Relaxed structures: I-4 ZnIn2Se4(100) on Pm-3m KMgF3(100)

1 cell of ZnIn2Se4(100) on 4 of KMgF3(100), with [010] along [011]; the film is strained by −2.1% and −3.2% in the plane and +3.1% along its normal. The learned potential PET-MAD placed the film on the substrate, for up to three pairs of terminations. DFT then relaxed up to 6 Å on each side of the interface, with the rest of the substrate held and the rest of the film rigid, and the same atoms of each slab alone.

The interface (60 F, 16 In, 20 K, 20 Mg, 32 Se and 8 Zn atoms), relaxed in r2SCAN+rVV10:
156
Lattice="3.95 3.95 0 -7.9 7.9 0 0 0 60.48" pbc="T T F"
F -0.003 1.976 7.891
F -1.984 3.95 7.891
F 1.966 3.95 7.891
F -3.953 5.926 7.891
F -0.003 5.926 7.891
F -5.934 7.899 7.891
F -1.984 7.899 7.891
F -3.953 9.876 7.891
Mg 1.971 1.976 8
Mg -1.979 5.926 8
Mg 1.971 5.926 8
Mg -1.979 9.876 8
F 1.974 1.975 9.939
K -0.003 3.949 9.885
K 3.947 3.949 9.885
F -1.976 5.925 9.939
F 1.974 5.925 9.939
K -3.953 7.899 9.885
K -0.003 7.899 9.885
F -1.976 9.875 9.939
Mg -1.974 1.976 11.92
F -0.002 1.975 11.912
Mg 1.976 1.976 11.92
F -1.979 3.951 11.913
F 1.971 3.95 11.913
Mg -5.924 5.926 11.92
F -3.952 5.925 11.912
Mg -1.974 5.926 11.92
F -0.002 5.925 11.912
F -5.929 7.901 11.913
F -1.979 7.901 11.913
F -3.952 9.875 11.912
K 0 0 13.901
F -1.975 1.975 13.901
F 1.975 1.975 13.901
K -3.95 3.95 13.901
K 0 3.95 13.901
F -5.925 5.925 13.901
F -1.975 5.925 13.901
K -3.95 7.9 13.901
Mg -1.975 1.975 15.876
F 0 1.975 15.876
Mg 1.975 1.975 15.876
F -1.975 3.95 15.876
F 1.975 3.95 15.876
Mg -5.925 5.925 15.876
F -3.95 5.925 15.876
Mg -1.975 5.925 15.876
F 0 5.925 15.876
F -5.925 7.9 15.876
F -1.975 7.9 15.876
F -3.95 9.875 15.876
K 0 0 17.851
F -1.975 1.975 17.851
F 1.975 1.975 17.851
K -3.95 3.95 17.851
K 0 3.95 17.851
F -5.925 5.925 17.851
F -1.975 5.925 17.851
K -3.95 7.9 17.851
Mg -1.975 1.975 19.826
F 0 1.975 19.826
Mg 1.975 1.975 19.826
F -1.975 3.95 19.826
F 1.975 3.95 19.826
Mg -5.925 5.925 19.826
F -3.95 5.925 19.826
Mg -1.975 5.925 19.826
F 0 5.925 19.826
F -5.925 7.9 19.826
F -1.975 7.9 19.826
F -3.95 9.875 19.826
K 0 0 21.802
F 1.973 1.974 21.808
K -3.949 3.949 21.811
K -0.002 3.951 21.805
F -5.918 5.921 21.812
F -1.975 5.923 21.819
F 1.971 5.928 21.814
K -3.947 7.897 21.806
F 0.001 1.969 23.777
F -1.975 3.948 23.797
F 1.975 3.947 23.778
Mg -5.925 5.925 23.81
F -3.948 5.928 23.803
Mg -1.972 5.925 23.828
F 0.001 5.921 23.797
Mg 1.974 5.921 23.816
F -5.924 7.9 23.778
F -1.971 7.899 23.794
Mg -5.923 9.872 23.804
F -3.951 9.876 23.769
K 0.009 3.911 25.685
K -3.947 3.964 25.724
K -3.951 7.922 25.714
K -3.945 11.844 25.701
F -1.952 1.955 25.79
F 1.976 1.975 25.776
F -1.964 5.921 25.808
F -2.018 9.887 25.775
Se -0.091 5.823 28.478
Se -4.418 6.002 28.53
In -2.268 6.001 29.804
Zn -5.61 5.879 30.511
In 1.236 5.998 30.568
Se -6.088 8.029 31.518
Se 1.732 3.709 31.625
Se -1.933 7.822 31.748
Se -2.205 4.157 31.829
Zn -0.185 3.93 33.184
In 3.791 3.938 33.192
In -4.077 7.875 33.179
Se -0.158 6.04 34.458
Se -4.218 5.693 34.582
Se 0.046 2.062 34.72
Se -4.253 9.849 34.843
In -2.145 5.912 36.127
In 1.82 5.901 36.117
Zn -2.161 9.869 36.118
Se -6.09 8.003 37.402
Se 1.711 3.735 37.527
Se -1.929 7.987 37.662
Se -2.278 3.924 37.785
Zn -0.186 3.944 39.059
In 3.78 3.937 39.069
In -4.105 7.876 39.058
Se -0.165 6.028 40.343
Se -4.214 5.71 40.468
Se 0.046 2.062 40.603
Se -4.253 9.849 40.726
In -2.145 5.912 42.01
In 1.82 5.901 41.999
Zn -2.161 9.869 42.001
Se -6.09 8.003 43.284
Se 1.711 3.735 43.409
Se -1.929 7.987 43.544
Se -2.278 3.924 43.667
Zn -0.186 3.944 44.942
In -4.105 7.876 44.941
In 3.78 3.937 44.951
Se -0.165 6.028 46.225
Se -4.214 5.71 46.35
Se 0.046 2.062 46.486
Se -4.253 9.849 46.609
In -2.146 5.9 47.882
In 1.813 5.87 47.886
Zn -2.14 9.879 47.881
Se -6.313 7.96 49.224
Se 1.834 3.732 49.33
Se -1.911 7.967 49.437
Se -2.301 3.927 49.549
In -4.197 8.449 50.496
Zn -0.171 3.452 50.586
In 3.686 4.043 51.228
Se -0.247 2.222 52.538
Se -3.968 9.772 52.578

The strained slab of I-4 ZnIn2Se4(100) alone (16 In, 32 Se and 8 Zn atoms), relaxed in r2SCAN+rVV10:
56
Lattice="3.95 3.95 0 -7.9 7.9 0 0 0 38.4" pbc="T T F"
Se -0.085 5.739 7.151
Se -4.384 5.987 7.191
In -2.251 5.993 8.485
Zn -5.595 5.876 9.155
In 1.234 5.994 9.232
Se -6.082 8.018 10.183
Se 1.733 3.707 10.296
Se -1.925 7.824 10.411
Se -2.216 4.147 10.507
Zn -0.185 3.922 11.848
In -4.072 7.869 11.841
In 3.797 3.931 11.857
Se -0.155 6.034 13.123
Se -4.215 5.688 13.248
Se 0.05 2.055 13.386
Se -4.249 9.842 13.509
In -2.141 5.905 14.792
In 1.824 5.894 14.782
Zn -2.157 9.862 14.783
Se -6.086 7.996 16.067
Se 1.715 3.728 16.192
Se -1.925 7.98 16.327
Se -2.274 3.917 16.45
Zn -0.182 3.937 17.724
In 3.784 3.93 17.734
In -4.101 7.869 17.723
Se -0.161 6.021 19.008
Se -4.21 5.703 19.133
Se 0.05 2.055 19.268
Se -4.249 9.842 19.391
In -2.141 5.905 20.675
In 1.824 5.894 20.664
Zn -2.157 9.862 20.666
Se -6.086 7.996 21.949
Se 1.715 3.728 22.074
Se -1.925 7.98 22.209
Se -2.274 3.917 22.332
Zn -0.182 3.937 23.607
In 3.784 3.93 23.616
In -4.101 7.869 23.606
Se -0.161 6.021 24.89
Se -4.21 5.703 25.016
Se 0.05 2.055 25.151
Se -4.249 9.842 25.274
In -2.142 5.893 26.547
Zn -2.136 9.873 26.546
In 1.817 5.863 26.551
Se -6.309 7.953 27.889
Se 1.838 3.725 27.995
Se -1.907 7.96 28.102
Se -2.297 3.92 28.215
In -4.193 8.442 29.161
Zn -0.167 3.446 29.251
In 3.69 4.036 29.893
Se -0.243 2.215 31.203
Se -3.964 9.765 31.243

The interface (60 F, 16 In, 20 K, 20 Mg, 32 Se and 8 Zn atoms), relaxed in r2SCAN+rVV10:
156
Lattice="3.95 3.95 0 -7.9 7.9 0 0 0 60.48" pbc="T T F"
F 1.971 1.975 7.935
F -1.979 5.925 7.935
F 1.971 5.925 7.935
F -1.979 9.875 7.935
K -0.001 3.949 8.01
K 3.949 3.949 8.01
K -3.951 7.899 8.01
K -0.001 7.899 8.01
F -0.002 1.975 9.929
Mg 1.972 1.975 9.914
F -1.976 3.95 9.931
F 1.974 3.95 9.931
F -3.952 5.925 9.929
Mg -1.978 5.925 9.914
F -0.002 5.925 9.929
Mg 1.972 5.925 9.914
F -5.926 7.9 9.931
F -1.976 7.9 9.931
F -3.952 9.875 9.929
Mg -1.978 9.875 9.914
F 1.973 1.975 11.907
K -0.003 3.946 11.919
K 3.947 3.946 11.919
F -1.977 5.925 11.907
F 1.973 5.925 11.907
K -3.953 7.896 11.919
K -0.003 7.896 11.919
F -1.977 9.875 11.907
Mg -1.975 1.975 13.893
F 0 1.975 13.893
Mg 1.975 1.975 13.893
F -1.975 3.95 13.893
F 1.975 3.95 13.893
Mg -5.925 5.925 13.893
F -3.95 5.925 13.893
Mg -1.975 5.925 13.893
F 0 5.925 13.893
F -5.925 7.9 13.893
F -1.975 7.9 13.893
F -3.95 9.875 13.893
K 0 0 15.868
F -1.975 1.975 15.868
F 1.975 1.975 15.868
K -3.95 3.95 15.868
K 0 3.95 15.868
F -5.925 5.925 15.868
F -1.975 5.925 15.868
K -3.95 7.9 15.868
Mg -1.975 1.975 17.843
F 0 1.975 17.843
Mg 1.975 1.975 17.843
F -1.975 3.95 17.843
F 1.975 3.95 17.843
Mg -5.925 5.925 17.843
F -3.95 5.925 17.843
Mg -1.975 5.925 17.843
F 0 5.925 17.843
F -5.925 7.9 17.843
F -1.975 7.9 17.843
F -3.95 9.875 17.843
K 0 0 19.818
F -1.975 1.975 19.818
F 1.975 1.975 19.818
K -3.95 3.95 19.818
K 0 3.95 19.818
F -5.925 5.925 19.818
F -1.975 5.925 19.818
K -3.95 7.9 19.818
Mg -1.975 1.979 21.794
F 0.001 1.979 21.819
Mg 1.978 1.982 21.804
F -1.975 3.951 21.798
F 1.975 3.957 21.806
Mg -5.925 5.929 21.799
F -3.949 5.927 21.809
Mg -1.974 5.924 21.791
F 0 5.927 21.804
F -5.923 7.907 21.817
F -1.974 7.9 21.811
F -3.948 9.88 21.806
K 0.008 0.011 23.844
F -1.994 1.994 23.778
F 1.991 2.015 23.793
K 0.009 3.948 23.834
K -3.956 3.957 23.823
F -1.967 5.896 23.772
K -3.952 7.916 23.833
F -1.974 9.871 23.781
Mg -1.981 1.987 25.712
Mg -5.914 5.948 25.729
Mg -1.968 5.921 25.7
F -5.912 7.912 25.724
F -1.974 7.895 25.747
F -0.013 1.989 25.805
Mg 1.975 2.001 25.751
F 1.974 3.976 25.839
F -3.933 5.929 25.844
F -1.978 3.955 25.871
F -0.003 5.937 25.856
F -3.94 9.886 25.882
Se -1.879 8.862 28.536
Se -6.185 9.088 28.582
In -4.031 9.416 29.8
Zn 0.477 1.449 30.515
In -4.485 5.513 30.539
Se 0.025 3.582 31.505
Se -0.048 7.161 31.617
Se -3.748 11.255 31.719
Se -4.018 7.583 31.862
In -1.954 3.417 33.183
In 2.03 3.396 33.176
Zn -1.968 7.354 33.164
Se -1.942 9.466 34.45
Se -6.006 9.114 34.575
Se -1.736 5.489 34.711
Se 1.866 5.376 34.834
Zn 0.008 1.446 36.109
In -3.911 5.377 36.108
In -3.926 9.338 36.118
Se 0.029 3.529 37.392
Se -0.071 7.162 37.517
Se -3.711 11.414 37.653
Se -4.059 7.351 37.776
In 2.014 3.402 39.049
In -1.951 3.413 39.059
Zn -1.967 7.371 39.05
Se -1.946 9.454 40.334
Se -5.996 9.137 40.459
Se -1.736 5.489 40.594
Se 1.866 5.376 40.717
Zn 0.008 1.446 41.992
In -3.911 5.377 41.99
In -3.926 9.338 42.001
Se 0.029 3.529 43.275
Se -0.071 7.162 43.4
Se -3.711 11.414 43.535
Se -4.059 7.351 43.658
In -1.951 3.413 44.942
In 2.014 3.402 44.931
Zn -1.967 7.371 44.933
Se -1.946 9.454 46.216
Se -5.996 9.137 46.341
Se -1.736 5.489 46.476
Se 1.866 5.376 46.6
Zn 0.029 1.456 47.872
In -3.919 5.346 47.877
In -3.927 9.326 47.873
Se -0.194 3.487 49.214
Se 0.053 7.159 49.321
Se -3.693 11.393 49.428
Se -4.082 7.353 49.54
In 1.922 3.975 50.487
Zn -1.952 6.879 50.577
In -2.045 3.519 51.219
Se -2.029 5.648 52.529
Se 2.151 5.298 52.569
